Relaxed surfaces of TiV19O20 (P-1)

Miller indices refer to the conventional cell with roughly a = 6.8 Å, b = 8.1 Å, c = 8.1 Å, alpha = 69.1°, beta = 94.8°, gamma = 104.7°. A slab's termination, or an adsorbate's site, needn't be the most stable one. Unless it was free, the lattice is the bulk crystal's, which may come from another functional.

A (132) slab with CO added as an adsorbate (1 C, 81 O, 4 Ti and 76 V atoms, net moment 2 μB), relaxed in r2SCAN+U with the first 40 atoms held:
162
Lattice="12.261 0 0 -6.1164 15.3203 0 0 0 21.2493" pbc="T T F"
Ti 1.568 10.699 5.982
O 6.137 0 6.143
V 7.692 1.528 6.149
V 7.662 4.532 6.115
V -1.532 4.59 6.106
O 3.105 6.114 6.131
V 7.697 7.626 6.112
V -1.465 7.672 6.119
V 4.642 7.674 6.111
V 4.601 10.707 6.118
O -3.029 12.246 6.129
O 6.139 12.217 6.067
V 4.593 13.746 6.098
V -1.507 13.769 6.099
V 1.535 1.536 6.156
V 4.58 1.495 6.184
V 10.756 1.471 6.188
O 6.12 3.021 6.217
O 9.227 3.038 6.181
O -0.007 3.067 6.199
O 3.102 3.051 6.157
V 1.568 4.569 6.174
V 4.642 4.627 6.171
O 0.032 6.106 6.164
O 6.173 6.119 6.211
V 1.586 7.617 6.166
O -3.016 9.17 6.198
O 0.064 9.174 6.178
O 3.053 9.189 6.193
O 6.184 9.194 6.18
V -1.49 10.725 6.172
V 7.708 10.716 6.157
O 0.068 12.213 6.154
O 3.035 12.232 6.19
V -4.615 13.766 6.181
V 1.528 13.789 6.205
O -6.1 15.292 6.167
O -3.057 15.288 6.181
O 3.08 15.291 6.178
O 9.218 6.112 6.348
O 4.595 7.623 8.231
O 4.587 10.675 8.239
V 6.14 12.174 8.215
O -1.456 13.731 8.221
O 4.656 13.771 8.212
V 6.157 0 8.261
O 1.6 1.496 8.278
O 4.632 1.498 8.35
O 7.705 1.512 8.274
O 10.774 1.496 8.31
V 0.063 3.031 8.31
V 3.131 3.024 8.287
V 9.276 3.021 8.289
V 6.212 3.075 8.313
O -1.511 4.574 8.297
O 1.597 4.554 8.3
O 4.65 4.563 8.284
O 7.731 4.593 8.26
V 0.03 6.059 8.274
V 3.1 6.09 8.267
V 6.159 6.129 8.321
Ti 9.229 6.096 8.303
O -1.527 7.598 8.277
O 1.544 7.603 8.284
O 7.703 7.617 8.298
V 0.022 9.137 8.302
V -3.073 9.161 8.315
V 3.041 9.16 8.329
V 6.124 9.156 8.287
O -1.503 10.669 8.293
O 7.69 10.683 8.28
V -3.023 12.208 8.26
V 0.066 12.167 8.302
V 3.084 12.229 8.315
O -4.579 13.72 8.293
O 1.547 13.779 8.313
V -3.039 15.228 8.289
V -6.07 15.312 8.312
V 3.119 15.291 8.31
O 1.564 10.674 8.396
O 9.233 6.066 10.405
V 4.658 10.653 10.432
O -2.998 12.217 10.447
O 6.178 12.204 10.365
V -1.435 13.724 10.437
V 4.695 13.715 10.426
V 7.699 1.447 10.454
V 1.58 1.499 10.493
Ti 4.632 1.493 10.45
V 10.766 1.466 10.5
O 0.008 3.001 10.474
O 3.116 2.985 10.495
O 6.138 2.973 10.478
O 9.219 2.995 10.476
V -1.527 4.535 10.495
V 1.552 4.52 10.469
V 4.592 4.537 10.473
V 7.65 4.483 10.451
O 0.008 6.061 10.488
O 3.093 6.068 10.451
O 6.162 6.055 10.488
V 1.557 7.568 10.46
V 4.631 7.595 10.455
V 7.71 7.568 10.497
V -1.472 7.65 10.473
O 3.089 9.113 10.547
O 6.204 9.113 10.456
O -3.051 9.155 10.536
O 0.066 9.16 10.471
V -1.485 10.672 10.485
V 1.605 10.705 10.542
V 7.692 10.726 10.452
O 0.059 12.201 10.476
O 3.149 12.208 10.501
V -4.532 13.739 10.456
V 1.62 13.733 10.469
O -6.056 15.269 10.492
O -2.98 15.28 10.481
O 0.042 15.272 10.46
O 3.148 15.26 10.532
O 4.62 1.444 12.394
O 7.742 4.545 12.535
O 1.586 1.45 12.594
O 7.689 1.435 12.562
O 10.768 1.434 12.642
V 9.208 2.932 12.595
V 0.048 2.982 12.588
O -1.495 4.505 12.617
O 1.623 4.488 12.568
O 4.616 4.534 12.554
V 0.073 6.017 12.611
V 6.171 6.031 12.609
V 3.11 6.093 12.559
V 9.28 6.061 12.57
O -1.453 7.588 12.584
O 1.591 7.589 12.611
O 4.672 7.605 12.588
O 7.723 7.573 12.62
V 0.106 9.107 12.579
V 6.22 9.125 12.564
O -1.469 10.629 12.624
O 4.684 10.683 12.552
O 7.708 10.693 12.605
V -2.984 12.151 12.555
V 0.046 12.16 12.59
V 3.121 12.173 12.614
O -4.539 13.674 12.587
O -1.48 13.719 12.566
O 1.548 13.7 12.589
O 4.678 13.671 12.56
V -3.043 15.209 12.626
V 6.166 15.233 12.605
V 0.051 15.272 12.596
V -2.999 9.111 12.656
V 3.155 9.14 12.661
O 1.6 10.665 12.699
V 3.105 15.209 12.651
V 3.161 2.977 12.831
V 6.147 3.018 12.761
Ti 6.196 12.186 12.769
C 3.255 2.96 14.836
O 3.187 2.986 15.993

A (132) slab with CO added as an adsorbate (1 C, 81 O, 4 Ti and 76 V atoms), relaxed in r2SCAN+U with the first 40 atoms held:
162
Lattice="12.261 0 0 -6.1164 15.3203 0 0 0 21.2493" pbc="T T F"
Ti 1.568 10.699 5.982
O 6.137 0 6.143
V 7.692 1.528 6.149
V 7.662 4.532 6.115
V -1.532 4.59 6.106
O 3.105 6.114 6.131
V 7.697 7.626 6.112
V -1.465 7.672 6.119
V 4.642 7.674 6.111
V 4.601 10.707 6.118
O -3.029 12.246 6.129
O 6.139 12.217 6.067
V 4.593 13.746 6.098
V -1.507 13.769 6.099
V 1.535 1.536 6.156
V 4.58 1.495 6.184
V 10.756 1.471 6.188
O 6.12 3.021 6.217
O 9.227 3.038 6.181
O -0.007 3.067 6.199
O 3.102 3.051 6.157
V 1.568 4.569 6.174
V 4.642 4.627 6.171
O 0.032 6.106 6.164
O 6.173 6.119 6.211
V 1.586 7.617 6.166
O -3.016 9.17 6.198
O 0.064 9.174 6.178
O 3.053 9.189 6.193
O 6.184 9.194 6.18
V -1.49 10.725 6.172
V 7.708 10.716 6.157
O 0.068 12.213 6.154
O 3.035 12.232 6.19
V -4.615 13.766 6.181
V 1.528 13.789 6.205
O -6.1 15.292 6.167
O -3.057 15.288 6.181
O 3.08 15.291 6.178
O 9.218 6.112 6.348
O 4.596 7.622 8.232
O 4.588 10.676 8.239
V 6.14 12.175 8.216
O -1.456 13.731 8.219
O 4.655 13.771 8.212
O 1.6 1.496 8.281
O 7.703 1.514 8.277
O 10.775 1.496 8.31
V 0.063 3.031 8.309
V 3.13 3.026 8.277
V 9.278 3.021 8.286
V 6.209 3.075 8.32
O -1.51 4.574 8.294
O 1.596 4.557 8.3
O 4.651 4.564 8.297
O 7.73 4.593 8.252
V 0.029 6.062 8.272
V 3.101 6.091 8.269
V 6.161 6.13 8.32
Ti 9.23 6.097 8.302
O -1.527 7.599 8.276
O 1.545 7.603 8.283
O 7.704 7.618 8.296
V 0.022 9.137 8.302
V -3.073 9.162 8.314
V 3.042 9.161 8.329
V 6.125 9.157 8.287
O -1.503 10.669 8.292
O 7.689 10.684 8.279
V -3.022 12.209 8.262
V 0.067 12.167 8.303
V 3.083 12.229 8.315
O -4.578 13.721 8.293
O 1.547 13.78 8.313
V -3.038 15.229 8.289
V -6.07 15.312 8.312
V 0.039 15.319 8.263
V 3.119 15.291 8.31
O 4.635 1.502 8.35
O 1.564 10.673 8.395
V 7.657 4.486 10.435
O 9.234 6.066 10.402
V 4.659 10.652 10.432
O -2.997 12.216 10.449
O 6.178 12.205 10.369
V -1.432 13.723 10.435
V 4.694 13.715 10.425
V 7.698 1.449 10.456
V 1.576 1.494 10.496
Ti 4.643 1.482 10.454
V 10.766 1.466 10.499
O 0.009 3.002 10.473
O 3.111 2.989 10.474
O 6.139 2.977 10.511
O 9.223 2.995 10.473
V -1.526 4.536 10.491
V 1.542 4.53 10.464
V 4.602 4.534 10.493
O 0.005 6.066 10.487
O 3.097 6.062 10.457
O 6.164 6.055 10.488
V 1.56 7.566 10.459
V 4.634 7.594 10.455
V 7.712 7.57 10.495
V -1.473 7.654 10.473
O 3.092 9.109 10.547
O 6.205 9.112 10.456
O -3.051 9.156 10.534
O 0.068 9.157 10.471
V -1.483 10.672 10.485
V 1.607 10.703 10.542
V 7.693 10.727 10.451
O 0.061 12.199 10.476
O 3.151 12.206 10.5
V -4.53 13.74 10.457
V 1.62 13.731 10.471
O -6.057 15.269 10.493
O -2.979 15.283 10.48
O 0.046 15.27 10.462
O 3.147 15.263 10.532
O 4.645 1.444 12.396
O 7.745 4.541 12.498
O 1.573 1.44 12.603
O 7.685 1.449 12.562
O 10.762 1.433 12.64
V 9.211 2.937 12.593
V 0.038 2.978 12.591
O -1.496 4.507 12.611
O 1.617 4.49 12.576
O 4.645 4.521 12.592
V 0.071 6.019 12.61
V 6.181 6.032 12.607
V 3.117 6.092 12.567
V 9.283 6.065 12.569
O -1.454 7.589 12.582
O 1.596 7.584 12.608
O 4.676 7.6 12.591
O 7.728 7.575 12.615
V 0.107 9.107 12.58
V 6.222 9.126 12.566
O -1.466 10.628 12.621
O 4.686 10.68 12.552
O 7.708 10.693 12.603
V -2.982 12.153 12.562
V 0.047 12.164 12.595
V 3.122 12.17 12.616
O -4.536 13.676 12.585
O -1.478 13.717 12.554
O 1.556 13.697 12.585
O 4.674 13.671 12.558
V -3.035 15.206 12.631
V 3.107 15.206 12.646
V 6.166 15.229 12.61
V 0.052 15.271 12.625
V 3.156 2.964 12.659
V -2.998 9.115 12.656
V 3.157 9.14 12.661
O 1.603 10.661 12.697
V 6.192 3.023 12.824
Ti 6.198 12.188 12.767
C 6.198 3.041 14.822
O 6.264 3.11 15.98

A (132) slab with CO added as an adsorbate (1 C, 81 O, 4 Ti and 76 V atoms, net moment 2 μB), relaxed in r2SCAN+U with the first 40 atoms held:
162
Lattice="12.261 0 0 -6.1164 15.3203 0 0 0 21.2493" pbc="T T F"
Ti 1.568 10.699 5.982
O 6.137 0 6.143
V 7.692 1.528 6.149
V 7.662 4.532 6.115
V -1.532 4.59 6.106
O 3.105 6.114 6.131
V 7.697 7.626 6.112
V -1.465 7.672 6.119
V 4.642 7.674 6.111
V 4.601 10.707 6.118
O -3.029 12.246 6.129
O 6.139 12.217 6.067
V 4.593 13.746 6.098
V -1.507 13.769 6.099
V 1.535 1.536 6.156
V 4.58 1.495 6.184
V 10.756 1.471 6.188
O 6.12 3.021 6.217
O 9.227 3.038 6.181
O -0.007 3.067 6.199
O 3.102 3.051 6.157
V 1.568 4.569 6.174
V 4.642 4.627 6.171
O 0.032 6.106 6.164
O 6.173 6.119 6.211
V 1.586 7.617 6.166
O -3.016 9.17 6.198
O 0.064 9.174 6.178
O 3.053 9.189 6.193
O 6.184 9.194 6.18
V -1.49 10.725 6.172
V 7.708 10.716 6.157
O 0.068 12.213 6.154
O 3.035 12.232 6.19
V -4.615 13.766 6.181
V 1.528 13.789 6.205
O -6.1 15.292 6.167
O -3.057 15.288 6.181
O 3.08 15.291 6.178
O 9.218 6.112 6.348
O 4.596 7.622 8.232
O 4.587 10.675 8.24
V 6.141 12.173 8.214
O -1.455 13.732 8.216
O 4.656 13.771 8.212
V 6.153 0 8.272
O 1.6 1.495 8.284
O 7.702 1.512 8.26
O 10.775 1.495 8.31
V 0.063 3.029 8.308
V 3.131 3.027 8.274
V 9.276 3.019 8.287
V 6.209 3.077 8.313
O -1.511 4.573 8.298
O 1.595 4.557 8.301
O 4.65 4.566 8.296
O 7.731 4.593 8.26
V 0.028 6.062 8.272
V 3.101 6.091 8.269
V 6.161 6.129 8.322
Ti 9.229 6.096 8.303
O -1.527 7.598 8.277
O 1.545 7.602 8.284
O 7.704 7.617 8.297
V 0.022 9.138 8.303
V -3.072 9.161 8.315
V 3.041 9.161 8.329
V 6.125 9.157 8.287
O -1.502 10.669 8.292
O 7.691 10.683 8.279
V -3.02 12.208 8.262
V 0.068 12.168 8.304
V 3.082 12.231 8.316
O -4.578 13.72 8.292
O 1.545 13.781 8.312
V -3.038 15.228 8.289
V -6.07 15.31 8.311
V 3.118 15.289 8.309
O 4.631 1.5 8.351
O 1.563 10.673 8.396
V 7.703 1.434 10.431
V 7.654 4.477 10.449
O 9.235 6.064 10.405
V 4.658 10.654 10.432
O -2.996 12.216 10.448
O 6.18 12.202 10.363
V -1.426 13.727 10.432
V 4.697 13.71 10.426
V 1.578 1.491 10.499
Ti 4.665 1.461 10.453
V 10.767 1.462 10.499
O 0.013 3 10.471
O 3.116 2.983 10.471
O 6.137 2.973 10.477
O 9.224 2.992 10.474
V -1.527 4.533 10.493
V 1.543 4.529 10.46
V 4.604 4.532 10.497
O 0.007 6.062 10.489
O 3.096 6.06 10.458
O 6.165 6.051 10.491
V 1.56 7.566 10.46
V 4.634 7.592 10.456
V 7.712 7.567 10.497
V -1.472 7.652 10.473
O 3.092 9.109 10.548
O 6.204 9.111 10.456
O -3.05 9.154 10.535
O 0.068 9.157 10.47
V -1.482 10.673 10.486
V 1.607 10.705 10.543
V 7.695 10.725 10.452
O 0.06 12.197 10.478
O 3.148 12.21 10.499
V -4.53 13.734 10.456
V 1.609 13.746 10.48
O -6.054 15.267 10.492
O -2.983 15.282 10.481
O 0.043 15.273 10.478
O 3.157 15.257 10.529
O 4.64 1.422 12.399
O 7.704 1.414 12.503
O 7.751 4.535 12.533
O -1.468 13.732 12.542
O 1.576 1.441 12.62
O 10.767 1.428 12.643
V 9.209 2.923 12.594
V 0.03 2.974 12.58
V 3.149 2.964 12.605
O -1.496 4.501 12.619
O 1.619 4.481 12.583
O 4.631 4.515 12.605
V 0.071 6.019 12.609
V 6.177 6.018 12.611
V 3.119 6.094 12.566
V 9.281 6.058 12.569
O -1.451 7.587 12.584
O 1.594 7.585 12.609
O 4.676 7.599 12.59
O 7.727 7.57 12.618
V 0.109 9.114 12.578
V 6.224 9.121 12.564
O -1.464 10.632 12.624
O 4.687 10.681 12.554
O 7.714 10.692 12.605
V -2.976 12.154 12.557
V 0.05 12.182 12.596
V 3.119 12.174 12.614
O -4.536 13.67 12.588
O 1.555 13.702 12.572
O 4.68 13.664 12.563
V -3.03 15.194 12.624
V 3.103 15.197 12.646
V 6.165 15.224 12.603
V -2.995 9.112 12.655
V 3.157 9.142 12.661
O 1.603 10.665 12.699
V 6.199 2.961 12.767
Ti 6.198 12.181 12.773
V 0.065 15.284 12.83
C 6.179 0.044 14.832
O 0.094 15.288 15.99

A (132) slab with CO added as an adsorbate (1 C, 81 O, 4 Ti and 76 V atoms), relaxed in r2SCAN+U with the first 40 atoms held:
162
Lattice="12.261 0 0 -6.1164 15.3203 0 0 0 21.2493" pbc="T T F"
Ti 1.568 10.699 5.982
O 6.137 0 6.143
V 7.692 1.528 6.149
V 7.662 4.532 6.115
V -1.532 4.59 6.106
O 3.105 6.114 6.131
V 7.697 7.626 6.112
V -1.465 7.672 6.119
V 4.642 7.674 6.111
V 4.601 10.707 6.118
O -3.029 12.246 6.129
O 6.139 12.217 6.067
V 4.593 13.746 6.098
V -1.507 13.769 6.099
V 1.535 1.536 6.156
V 4.58 1.495 6.184
V 10.756 1.471 6.188
O 6.12 3.021 6.217
O 9.227 3.038 6.181
O -0.007 3.067 6.199
O 3.102 3.051 6.157
V 1.568 4.569 6.174
V 4.642 4.627 6.171
O 0.032 6.106 6.164
O 6.173 6.119 6.211
V 1.586 7.617 6.166
O -3.016 9.17 6.198
O 0.064 9.174 6.178
O 3.053 9.189 6.193
O 6.184 9.194 6.18
V -1.49 10.725 6.172
V 7.708 10.716 6.157
O 0.068 12.213 6.154
O 3.035 12.232 6.19
V -4.615 13.766 6.181
V 1.528 13.789 6.205
O -6.1 15.292 6.167
O -3.057 15.288 6.181
O 3.08 15.291 6.178
O 9.218 6.112 6.348
O 4.595 7.622 8.23
O 4.589 10.678 8.237
V 6.139 12.177 8.231
O -1.457 13.731 8.221
O 4.656 13.769 8.208
O 1.6 1.496 8.28
O 7.703 1.513 8.274
O 10.774 1.497 8.308
V 0.064 3.031 8.308
V 3.131 3.025 8.277
V 9.277 3.021 8.287
V 6.209 3.075 8.312
O -1.511 4.575 8.294
O 1.596 4.557 8.297
O 4.65 4.565 8.292
O 7.731 4.593 8.266
V 0.029 6.062 8.272
V 3.1 6.092 8.27
V 6.16 6.13 8.321
Ti 9.232 6.097 8.303
O -1.528 7.599 8.275
O 1.545 7.603 8.282
O 7.705 7.616 8.293
V 0.022 9.138 8.301
V -3.075 9.163 8.314
V 3.042 9.161 8.328
V 6.124 9.156 8.284
O -1.503 10.668 8.291
O 7.686 10.686 8.269
V -3.023 12.208 8.262
V 0.066 12.167 8.302
V 3.083 12.229 8.316
O -4.58 13.719 8.29
O 1.547 13.78 8.312
V -3.04 15.228 8.289
V -6.071 15.312 8.309
V 0.039 15.318 8.265
V 3.119 15.29 8.308
O 4.634 1.5 8.357
O 1.564 10.673 8.393
V 7.707 1.434 10.442
O 9.232 6.062 10.406
O 6.204 9.105 10.446
V 4.663 10.652 10.428
V 7.694 10.717 10.439
O 6.186 12.206 10.434
V -1.434 13.722 10.438
V 4.701 13.718 10.418
V 1.576 1.498 10.494
Ti 4.631 1.468 10.461
V 10.767 1.468 10.496
O 0.009 3.004 10.472
O 3.115 2.988 10.474
O 6.136 2.969 10.5
O 9.217 2.997 10.474
V -1.525 4.537 10.491
V 1.543 4.531 10.462
V 4.589 4.542 10.478
V 7.656 4.487 10.454
O 6.164 6.05 10.489
O 0.005 6.066 10.487
O 3.093 6.067 10.459
V 1.56 7.57 10.458
V 4.632 7.594 10.451
V 7.711 7.567 10.492
V -1.472 7.653 10.472
O 3.093 9.112 10.545
O -3.05 9.151 10.529
O 0.067 9.16 10.469
V -1.485 10.673 10.484
V 1.607 10.705 10.54
O -2.998 12.216 10.452
O 0.06 12.199 10.476
O 3.154 12.206 10.504
V -4.53 13.742 10.452
V 1.622 13.729 10.471
O -6.056 15.276 10.485
O -2.982 15.283 10.485
O 0.045 15.27 10.465
O 3.152 15.261 10.528
O 4.646 1.446 12.417
O 7.746 4.541 12.549
O 4.71 10.677 12.529
O 4.689 13.676 12.526
O 1.571 1.443 12.601
O 7.697 1.441 12.556
O 10.764 1.437 12.636
V 9.228 2.935 12.594
V 0.04 2.986 12.596
O -1.495 4.511 12.61
O 1.612 4.494 12.568
O 4.642 4.525 12.582
V 0.072 6.025 12.612
V 6.175 6.042 12.614
V 3.114 6.09 12.582
V 9.285 6.069 12.579
O -1.456 7.596 12.581
O 1.595 7.593 12.603
O 4.674 7.602 12.581
O 7.727 7.573 12.613
V -3.003 9.118 12.648
V 0.106 9.113 12.579
V 6.223 9.115 12.551
O -1.476 10.634 12.62
O 7.69 10.688 12.554
V -3.004 12.154 12.565
V 0.044 12.164 12.597
V 3.137 12.173 12.62
O -4.568 13.68 12.554
O -1.489 13.713 12.557
O 1.563 13.69 12.58
V -3.046 15.204 12.637
V 3.109 15.205 12.644
V 6.164 15.243 12.599
V 0.053 15.258 12.642
V 3.138 2.969 12.672
V 6.202 3.031 12.652
V 3.16 9.141 12.657
O 1.61 10.665 12.693
Ti 6.184 12.185 12.842
C 6.165 12.176 14.874
O 6.167 12.155 16.035

A (132) slab (80 O, 4 Ti and 76 V atoms, net moment 2 μB), relaxed in r2SCAN+U with the first 40 atoms held:
160
Lattice="12.261 0 0 -6.1164 15.3203 0 0 0 21.2493" pbc="T T F"
Ti 1.568 10.699 5.982
O 6.137 0 6.143
V 7.692 1.528 6.149
V 7.662 4.532 6.115
V -1.532 4.59 6.106
O 3.105 6.114 6.131
V 7.697 7.626 6.112
V -1.465 7.672 6.119
V 4.642 7.674 6.111
V 4.601 10.707 6.118
O -3.029 12.246 6.129
O 6.139 12.217 6.067
V 4.593 13.746 6.098
V -1.507 13.769 6.099
V 1.535 1.536 6.156
V 4.58 1.495 6.184
V 10.756 1.471 6.188
O 6.12 3.021 6.217
O 9.227 3.038 6.181
O -0.007 3.067 6.199
O 3.102 3.051 6.157
V 1.568 4.569 6.174
V 4.642 4.627 6.171
O 0.032 6.106 6.164
O 6.173 6.119 6.211
V 1.586 7.617 6.166
O -3.016 9.17 6.198
O 0.064 9.174 6.178
O 3.053 9.189 6.193
O 6.184 9.194 6.18
V -1.49 10.725 6.172
V 7.708 10.716 6.157
O 0.068 12.213 6.154
O 3.035 12.232 6.19
V -4.615 13.766 6.181
V 1.528 13.789 6.205
O -6.1 15.292 6.167
O -3.057 15.288 6.181
O 3.08 15.291 6.178
O 9.218 6.112 6.348
O 4.595 7.622 8.228
O 4.592 10.679 8.233
V 6.139 12.176 8.215
O -1.457 13.731 8.221
O 4.655 13.769 8.216
O 1.6 1.495 8.278
O 7.704 1.511 8.278
O 10.774 1.495 8.307
V 0.063 3.033 8.308
V 3.132 3.025 8.278
V 9.277 3.022 8.288
V 6.21 3.075 8.313
O -1.511 4.575 8.292
O 1.596 4.557 8.296
O 4.652 4.564 8.289
O 7.731 4.593 8.266
V 0.028 6.063 8.273
V 3.101 6.092 8.271
V 6.16 6.13 8.323
Ti 9.229 6.098 8.305
O -1.53 7.601 8.275
O 1.544 7.604 8.281
O 7.703 7.619 8.289
V 0.021 9.138 8.301
V -3.073 9.162 8.311
V 3.04 9.158 8.326
V 6.122 9.152 8.284
O -1.506 10.67 8.289
O 7.687 10.686 8.277
V -3.02 12.21 8.265
V 0.066 12.167 8.302
V 3.081 12.226 8.314
O -4.582 13.718 8.289
O 1.549 13.779 8.312
V -3.037 15.23 8.287
V -6.069 15.316 8.31
V 0.04 15.317 8.265
V 3.118 15.292 8.307
O 4.635 1.498 8.358
O 1.563 10.673 8.388
V 7.713 1.43 10.448
O 9.232 6.064 10.407
V 4.633 7.592 10.45
V 4.65 10.636 10.422
V 7.695 10.716 10.43
O 6.187 12.21 10.423
V -1.434 13.722 10.439
V 4.698 13.722 10.406
V -4.515 13.758 10.448
V 1.577 1.5 10.491
Ti 4.63 1.478 10.463
V 10.771 1.469 10.498
O 0.008 3.005 10.471
O 3.114 2.988 10.473
O 6.144 2.964 10.501
O 9.218 2.994 10.475
V -1.526 4.537 10.492
V 1.543 4.533 10.464
V 4.591 4.542 10.476
V 7.657 4.49 10.457
O -0.001 6.07 10.488
O 3.094 6.067 10.46
O 6.166 6.05 10.491
V 1.558 7.568 10.457
V 7.709 7.569 10.491
V -1.479 7.658 10.473
O 3.092 9.111 10.542
O 6.207 9.114 10.456
O -3.063 9.167 10.535
O 0.064 9.161 10.469
V -1.486 10.675 10.485
V 1.607 10.705 10.536
O -3.006 12.216 10.462
O 0.06 12.201 10.476
O 3.162 12.205 10.506
V 1.626 13.722 10.472
O 3.164 15.249 10.533
O -6.058 15.268 10.494
O -2.978 15.286 10.485
O 0.048 15.269 10.465
O 4.655 1.447 12.419
O 7.749 4.54 12.548
O 4.7 10.672 12.513
O 4.746 13.622 12.545
O -4.556 13.691 12.549
O 1.574 1.447 12.59
O 7.713 1.427 12.567
O 10.767 1.429 12.63
V 9.233 2.936 12.595
V 0.045 2.987 12.599
O -1.496 4.511 12.61
O 1.606 4.497 12.565
O 4.648 4.523 12.571
V 0.068 6.028 12.615
V 6.174 6.046 12.632
V 3.115 6.086 12.594
V 9.28 6.071 12.589
O -1.471 7.609 12.579
O 1.589 7.591 12.597
O 4.669 7.599 12.566
O 7.728 7.582 12.598
V 0.1 9.112 12.584
V 6.201 9.111 12.604
O -1.482 10.638 12.612
O 7.637 10.746 12.568
V -2.997 12.177 12.603
V 0.047 12.16 12.598
Ti 6.193 12.178 12.556
O -1.48 13.719 12.557
O 1.57 13.689 12.581
V -6.073 15.246 12.636
V -3.039 15.217 12.645
V 3.126 15.194 12.649
V 0.06 15.255 12.626
V 3.142 2.973 12.695
V 6.205 3.037 12.653
V -3.014 9.126 12.66
V 3.154 9.133 12.666
O 1.604 10.661 12.678
V 3.139 12.157 12.655

A (132) slab with H2O added as an adsorbate (2 H, 81 O, 4 Ti and 76 V atoms), relaxed in r2SCAN+U with the first 40 atoms held:
163
Lattice="12.261 0 0 -6.1164 15.3203 0 0 0 21.2493" pbc="T T F"
Ti 1.568 10.699 5.982
O 6.137 0 6.143
V 7.692 1.528 6.149
V 7.662 4.532 6.115
V -1.532 4.59 6.106
O 3.105 6.114 6.131
V 7.697 7.626 6.112
V -1.465 7.672 6.119
V 4.642 7.674 6.111
V 4.601 10.707 6.118
O -3.029 12.246 6.129
O 6.139 12.217 6.067
V 4.593 13.746 6.098
V -1.507 13.769 6.099
V 1.535 1.536 6.156
V 4.58 1.495 6.184
V 10.756 1.471 6.188
O 6.12 3.021 6.217
O 9.227 3.038 6.181
O -0.007 3.067 6.199
O 3.102 3.051 6.157
V 1.568 4.569 6.174
V 4.642 4.627 6.171
O 0.032 6.106 6.164
O 6.173 6.119 6.211
V 1.586 7.617 6.166
O -3.016 9.17 6.198
O 0.064 9.174 6.178
O 3.053 9.189 6.193
O 6.184 9.194 6.18
V -1.49 10.725 6.172
V 7.708 10.716 6.157
O 0.068 12.213 6.154
O 3.035 12.232 6.19
V -4.615 13.766 6.181
V 1.528 13.789 6.205
O -6.1 15.292 6.167
O -3.057 15.288 6.181
O 3.08 15.291 6.178
O 9.218 6.112 6.348
O 4.596 7.621 8.232
O 4.588 10.674 8.239
V 6.141 12.175 8.215
O -1.456 13.73 8.213
O 4.655 13.771 8.212
V 6.15 0 8.267
O 1.598 1.496 8.281
O 7.702 1.514 8.268
O 10.774 1.495 8.31
V 0.063 3.029 8.308
V 3.13 3.024 8.276
V 9.276 3.019 8.287
V 6.208 3.072 8.314
O -1.511 4.574 8.297
O 1.594 4.558 8.3
O 4.65 4.565 8.3
O 7.73 4.593 8.267
V 0.027 6.063 8.271
V 3.1 6.092 8.268
V 6.161 6.129 8.32
Ti 9.231 6.097 8.302
O -1.528 7.598 8.276
O 1.545 7.602 8.283
O 7.704 7.616 8.295
V 0.022 9.138 8.302
V -3.073 9.163 8.315
V 3.042 9.161 8.329
V 6.125 9.158 8.287
O -1.503 10.667 8.289
O 7.689 10.682 8.276
V -3.021 12.21 8.262
V 0.066 12.168 8.306
V 3.082 12.23 8.316
O -4.578 13.72 8.289
O 1.545 13.78 8.307
V -3.039 15.228 8.291
V -6.07 15.31 8.312
V 3.117 15.288 8.31
O 4.632 1.504 8.362
O 1.563 10.671 8.391
V 7.707 1.425 10.437
O 9.228 6.061 10.406
V 4.66 10.656 10.432
V 7.693 10.728 10.45
O -2.999 12.212 10.446
O 6.179 12.202 10.363
V -1.43 13.725 10.437
V 4.697 13.709 10.429
Ti 4.643 1.431 10.476
V 1.578 1.489 10.501
V 10.767 1.463 10.5
O 0.009 3.006 10.469
O 3.116 2.986 10.472
O 6.131 2.966 10.502
O 9.219 2.998 10.473
V -1.526 4.537 10.492
V 1.54 4.531 10.457
V 4.593 4.538 10.489
V 7.656 4.481 10.453
O 6.164 6.047 10.487
O 0.005 6.066 10.487
O 3.095 6.062 10.457
V 1.56 7.57 10.459
V 4.633 7.596 10.454
V 7.711 7.571 10.495
V -1.474 7.654 10.472
O 3.095 9.107 10.546
O 6.203 9.109 10.455
O -3.054 9.151 10.534
O 0.067 9.153 10.468
V -1.483 10.674 10.485
V 1.607 10.705 10.541
O 0.06 12.191 10.48
O 3.151 12.205 10.499
V -4.528 13.736 10.455
V 1.613 13.735 10.475
O -6.057 15.27 10.492
O -2.99 15.278 10.468
O 0.047 15.271 10.457
O 3.156 15.258 10.532
O 4.646 1.458 12.431
O 7.705 1.448 12.537
O -1.48 13.71 12.531
O 10.768 1.434 12.642
O 1.561 1.46 12.608
V 9.23 2.926 12.587
V 0.029 2.979 12.579
V 3.126 2.963 12.603
V 6.214 3.013 12.641
O -1.497 4.514 12.618
O 1.613 4.494 12.581
O 4.639 4.52 12.616
O 7.745 4.541 12.554
V 0.069 6.028 12.607
V 6.175 6.05 12.597
V 3.113 6.102 12.563
V 9.285 6.071 12.569
O -1.456 7.592 12.582
O 1.596 7.59 12.609
O 4.675 7.604 12.589
O 7.724 7.576 12.617
V 0.107 9.121 12.576
V 6.223 9.135 12.564
O -1.468 10.626 12.617
O 4.695 10.687 12.555
O 7.705 10.696 12.596
V -2.977 12.158 12.563
V 0.045 12.185 12.617
V 3.117 12.176 12.621
O -4.553 13.659 12.577
O 1.57 13.684 12.562
O 4.682 13.664 12.563
V 6.17 15.229 12.608
V -2.998 9.123 12.655
V 3.157 9.152 12.659
O 1.607 10.658 12.692
V -3.032 15.2 12.687
V 3.095 15.198 12.657
Ti 6.197 12.192 12.779
V 0.061 15.25 12.761
O -2.834 15.217 14.852
H -1.861 15.149 14.991
H -3.226 14.444 15.28
